Relaxed structures from a DFT study of an O vacancy near the interface of amorphous HfO2 on monolayer MoS2

They can include metastable forms and reference structures, such as a clean host or a free molecule. Learned potentials proposed many of the starting structures, and made any amorphous part.

A reaction's end (H9Hf46Mo16O95S32, charge +1), relaxed in HSE06+D3(BJ):
198
Lattice="12.6898 0 0 0 10.9897 0 0 0 19.6023" pbc="T T T"
S 7.62 1.371 1.54
S 6.032 4.111 1.542
S 9.227 4.105 1.547
S 12.397 4.106 1.547
S 1.292 6.859 1.536
S 7.62 6.866 1.526
S 10.81 6.853 1.518
S 2.88 9.624 1.541
S 12.406 9.625 1.52
S 1.284 1.366 1.553
S 4.445 1.372 1.555
S 10.811 1.379 1.571
S 2.864 4.109 1.569
S 4.436 6.878 1.565
S 6.032 9.624 1.56
S 9.217 9.639 1.551
Mo 10.82 8.691 3.045
Mo 12.394 0.444 3.091
Mo 2.863 0.455 3.094
Mo 6.037 0.458 3.091
Mo 9.206 0.467 3.086
Mo 1.282 3.194 3.101
Mo 4.457 3.201 3.093
Mo 7.626 3.205 3.072
Mo 10.81 3.213 3.099
Mo 2.869 5.947 3.091
Mo 12.396 5.947 3.07
Mo 6.041 5.951 3.072
Mo 9.211 5.952 3.058
Mo 1.292 8.693 3.064
Mo 4.455 8.704 3.093
Mo 7.62 8.693 3.067
S 1.27 1.355 4.625
S 4.451 1.369 4.631
S 7.618 1.382 4.623
S 10.79 1.369 4.63
S 2.878 4.117 4.637
S 6.049 4.127 4.612
S 9.206 4.135 4.614
S 12.394 4.137 4.627
S 1.287 6.867 4.614
S 4.464 6.865 4.62
S 7.63 6.868 4.599
S 10.793 6.866 4.582
S 2.862 9.605 4.622
S 6.05 9.61 4.628
S 9.223 9.585 4.566
S 12.398 9.584 4.589
H 9.083 10.085 6.67
H 11.345 7.406 6.878
H 8.991 3.419 7.133
O 2.293 1.843 7.33
O 12.187 7.511 7.331
O 11.971 10.736 7.285
H 6.296 5.42 7.395
O 9.203 10.748 7.355
Hf 10.723 1.21 7.545
O 12.054 2.602 7.466
O 6.715 6.28 7.532
O 3.606 6.607 7.635
O 1.596 4.732 7.652
O 5.315 3.861 7.821
O 4.386 9.736 7.758
O 8.925 2.828 7.897
O 1.956 9.812 7.972
O 5.26 1.058 8.146
Hf 3.272 0.464 8.244
Hf 3.613 4.75 8.325
Hf 1.037 2.91 8.417
O 11.028 5.043 8.368
Hf 12.681 9.296 8.355
O 7.627 8.929 8.486
Hf 6.643 2.608 8.635
Hf 0.105 5.856 8.603
Hf 3.265 8.228 8.612
Hf 6.06 10.163 8.781
O 1.291 7.567 9.072
O 7.524 0.646 9.233
Hf 7.214 6.986 9.253
O 10.464 0.734 9.439
O 9.131 6.453 9.444
O 10.761 8.85 9.393
Hf 9.148 10.047 9.409
H 0.679 1.337 9.543
O 5.323 8.072 9.545
O 2.927 3.203 9.589
O 7.492 4.438 9.556
Hf 9.633 4.432 9.63
O 0.549 4.295 9.928
O 3.024 0.275 10.228
O 3.72 5.544 10.196
O 0.446 9.834 10.281
O 5.966 2.54 10.477
O 12.239 6.594 10.485
O 11.105 3.227 10.624
O 3.078 8.35 10.72
O 5.718 10.611 10.676
Hf 10.246 7.374 10.95
O 8.493 8.561 10.865
O 8.545 2.648 10.981
O 6.483 6.225 11.097
Hf 0.863 8.065 11.173
Hf 1.131 0.559 11.27
Hf 10.298 1.59 11.322
Hf 4.626 7.013 11.295
O 8.887 10.943 11.312
Hf 7.102 1.052 11.387
O 10.277 5.378 11.386
Hf 2.974 3.99 11.496
Hf 6.85 4.153 11.559
Hf 12.213 4.711 11.685
Hf 4.022 10.235 11.773
O 1.538 5.377 12.003
O 1.8 2.31 12.108
O 11.664 8.337 12.124
O 12.037 0.778 12.211
O 4.91 4.218 12.305
O 2.046 10.238 12.444
O 5.179 8.659 12.465
Hf 8.301 9.318 12.768
O 4.525 0.636 12.993
O 6.884 2.415 13.007
O 8.195 4.684 13.027
O 9.319 7.419 12.996
O 1.539 7.89 13.006
O 3.79 6.556 13.129
O 7.094 10.857 13.113
O 9.817 1.713 13.296
O 12.321 3.585 13.387
O 9.974 9.859 13.546
O 12.2 6.161 13.629
O 2.82 4.022 13.7
Hf 1.817 6.086 13.987
Hf 11.083 7.97 14.07
Hf 11.19 0.387 14.159
Hf 1.339 2.619 14.169
O 6.04 5.994 14.194
Hf 8.55 3.031 14.287
Hf 5.053 7.792 14.321
Hf 5.9 0.903 14.403
Hf 8.079 6.306 14.392
O 7.206 8.333 14.368
Hf 1.618 9.456 14.386
Hf 4.671 4.498 14.464
O 12.277 9.622 14.532
O 1.713 0.546 14.651
O 3.563 9.106 14.839
O 4.809 2.509 15.128
O 10.021 6.193 15.136
Hf 11.586 4.796 15.176
O 0.959 4.572 15.319
O 12.465 1.77 15.359
O 1.346 7.553 15.355
O 7.527 1.789 15.508
O 10.201 3.29 15.456
O 7.823 4.554 15.499
O 3.447 5.849 15.47
O 5.729 10.311 15.619
O 10.197 0.561 15.822
O 9.998 8.723 15.876
O 2.273 2.594 16.109
O 5.258 7.831 16.349
O 12.011 6.543 16.422
O 7.871 6.966 16.467
O 5.302 4.527 16.584
Hf 7.077 8.925 16.577
O 1.655 9.682 16.63
Hf 1.292 0.726 16.713
Hf 3.902 9.516 16.843
Hf 11.243 2.099 17.048
Hf 4.252 2.454 17.09
Hf 10.204 7.128 17.116
O 8.101 10.533 17.145
O 11.856 4.088 17.153
Hf 0.843 7.731 17.242
O 3.353 0.537 17.286
Hf 1.242 3.989 17.294
Hf 7.223 5.092 17.323
O 12.088 0.136 17.411
Hf 3.814 5.991 17.445
Hf 10.283 10.198 17.357
Hf 7.765 1.561 17.484
O 1.651 5.927 17.844
O 3.073 7.92 17.788
O 5.823 1.57 17.905
O 11.652 8.463 17.936
O 0.564 2.218 18.009
O 3.268 4 18.032
O 7.839 3.446 18.108
O 5.659 9.495 18.117
O 9.756 1.281 18.191
O 9.18 5.674 18.22
O 9.017 8.536 18.258
O 5.682 6.088 18.507
H 5.834 10.377 18.469
H 9.546 4.894 18.641
H 5.846 6.828 19.094
H 8.914 8.416 19.203

A reaction's end (H9Hf46Mo16O95S32, charge +1), relaxed in HSE06+D3(BJ):
198
Lattice="12.6898 0 0 0 10.9897 0 0 0 19.6023" pbc="T T T"
S 7.669 1.326 1.533
S 6.081 4.068 1.541
S 9.281 4.062 1.54
S 12.456 4.063 1.549
S 1.348 6.814 1.542
S 7.671 6.821 1.525
S 10.867 6.807 1.516
S 2.935 9.581 1.544
S 9.272 9.588 1.548
S 12.465 9.578 1.519
S 1.34 1.324 1.557
S 4.496 1.329 1.557
S 10.867 1.333 1.564
S 2.917 4.064 1.576
S 4.486 6.835 1.572
S 6.085 9.576 1.559
Mo 10.877 8.645 3.043
Mo 2.918 0.411 3.098
Mo 6.091 0.413 3.089
Mo 9.257 0.421 3.076
Mo 12.449 0.398 3.089
Mo 1.336 3.149 3.108
Mo 4.51 3.157 3.099
Mo 7.679 3.161 3.065
Mo 10.863 3.168 3.093
Mo 2.922 5.902 3.098
Mo 6.095 5.906 3.073
Mo 9.265 5.908 3.055
Mo 12.449 5.902 3.073
Mo 1.347 8.648 3.067
Mo 7.674 8.647 3.067
Mo 4.51 8.661 3.097
S 1.323 1.309 4.63
S 4.507 1.324 4.635
S 7.673 1.339 4.615
S 10.838 1.323 4.619
S 2.932 4.073 4.646
S 6.108 4.081 4.612
S 9.259 4.089 4.607
S 12.443 4.09 4.63
S 1.338 6.823 4.62
S 4.521 6.821 4.621
S 7.686 6.822 4.599
S 10.846 6.822 4.582
S 9.279 9.541 4.561
S 12.454 9.539 4.588
S 2.917 9.561 4.626
S 6.106 9.567 4.63
H 9.014 10.031 6.668
H 11.368 7.303 6.918
H 8.986 3.394 7.11
O 11.885 10.61 7.245
O 2.326 1.948 7.344
O 9.127 10.712 7.337
H 6.319 5.407 7.401
O 12.201 7.422 7.386
Hf 10.69 1.12 7.505
O 12.047 2.49 7.468
O 6.699 6.285 7.542
O 3.628 6.619 7.565
O 5.311 3.852 7.793
O 1.646 4.648 7.765
O 4.331 9.724 7.784
O 8.914 2.812 7.881
O 1.906 9.727 7.937
Hf 3.11 0.417 8.246
O 5.154 1.075 8.226
Hf 3.622 4.799 8.255
O 11.121 4.933 8.447
Hf 12.65 9.251 8.394
Hf 0.957 2.746 8.492
O 7.554 8.943 8.491
Hf 6.634 2.595 8.619
Hf 0.165 5.802 8.633
Hf 3.263 8.193 8.638
Hf 5.986 10.202 8.808
O 1.303 7.514 9.099
O 7.486 0.662 9.21
Hf 7.196 7.01 9.255
O 10.424 0.694 9.405
O 9.118 6.402 9.421
O 10.715 8.819 9.396
Hf 9.095 10.021 9.398
O 7.461 4.4 9.547
Hf 9.608 4.386 9.641
O 5.274 8.034 9.558
O 3.238 3.101 9.704
H 4.024 2.542 9.817
O 0.793 4.191 10.086
O 3.597 5.59 10.139
O 3.115 0.196 10.242
O 0.453 9.767 10.313
O 5.923 2.532 10.468
O 12.216 6.527 10.471
O 11.146 3.203 10.592
O 5.764 10.57 10.727
O 3.057 8.323 10.764
O 8.461 8.524 10.848
O 8.555 2.65 10.945
Hf 10.218 7.342 10.941
Hf 1.137 0.586 11.145
O 6.467 6.218 11.073
Hf 0.865 7.984 11.202
Hf 10.302 1.566 11.281
Hf 4.595 6.966 11.318
O 8.855 10.928 11.286
Hf 7.083 1.056 11.393
O 10.253 5.336 11.397
Hf 2.805 4.093 11.541
Hf 6.796 4.162 11.545
Hf 12.19 4.689 11.691
Hf 3.999 10.207 11.805
O 1.463 5.558 12.03
O 1.796 2.328 12.117
O 11.642 8.287 12.103
O 12.04 0.79 12.155
O 4.834 4.321 12.249
O 5.195 8.624 12.457
O 2.062 10.31 12.461
Hf 8.275 9.325 12.753
O 4.563 0.651 12.97
O 6.856 2.453 12.98
O 8.151 4.71 13.008
O 9.297 7.425 12.989
O 1.512 7.953 13.048
O 7.129 10.9 13.146
O 3.751 6.583 13.177
O 9.805 1.735 13.252
O 12.318 3.616 13.393
O 9.962 9.872 13.505
O 2.754 4.092 13.672
O 12.18 6.198 13.683
Hf 1.763 6.151 14.042
Hf 11.177 0.412 14.119
Hf 11.061 8.001 14.059
Hf 1.327 2.625 14.172
O 6.017 6.021 14.195
Hf 8.54 3.059 14.254
Hf 5.042 7.83 14.329
Hf 5.883 0.93 14.403
Hf 4.625 4.556 14.447
Hf 8.062 6.326 14.388
O 7.198 8.356 14.372
Hf 1.605 9.524 14.381
O 12.261 9.661 14.503
O 1.732 0.588 14.678
O 3.541 9.123 14.846
O 4.779 2.557 15.093
O 10.005 6.229 15.145
Hf 11.562 4.83 15.205
O 12.454 1.786 15.34
O 0.931 4.604 15.341
O 10.188 3.309 15.431
O 1.297 7.61 15.39
O 7.516 1.831 15.485
O 7.822 4.576 15.487
O 3.401 5.861 15.5
O 5.703 10.326 15.606
O 10.193 0.581 15.79
O 9.991 8.75 15.861
O 2.263 2.64 16.108
O 5.239 7.856 16.365
O 11.987 6.545 16.491
O 7.85 6.988 16.462
O 5.284 4.557 16.568
Hf 7.06 8.951 16.582
Hf 1.289 0.759 16.729
O 1.642 9.721 16.654
Hf 3.883 9.547 16.849
Hf 11.231 2.114 17.03
Hf 4.241 2.503 17.068
Hf 10.175 7.162 17.12
O 8.085 10.572 17.108
O 11.831 4.094 17.164
O 3.347 0.577 17.284
Hf 1.225 4.024 17.306
Hf 7.209 5.114 17.309
Hf 0.817 7.768 17.275
Hf 10.266 10.229 17.334
O 12.072 0.168 17.405
Hf 7.754 1.596 17.458
Hf 3.798 6.024 17.462
O 3.055 7.952 17.805
O 5.812 1.603 17.871
O 1.635 5.959 17.869
O 11.612 8.512 17.942
O 0.558 2.245 18.012
O 3.258 4.032 18.038
O 7.829 3.472 18.101
O 5.643 9.552 18.115
O 9.74 1.305 18.168
O 9.159 5.702 18.22
O 8.963 8.575 18.234
H 5.81 10.448 18.437
O 5.677 6.096 18.507
H 9.529 4.921 18.637
H 5.848 6.814 19.12
H 8.86 8.489 19.183
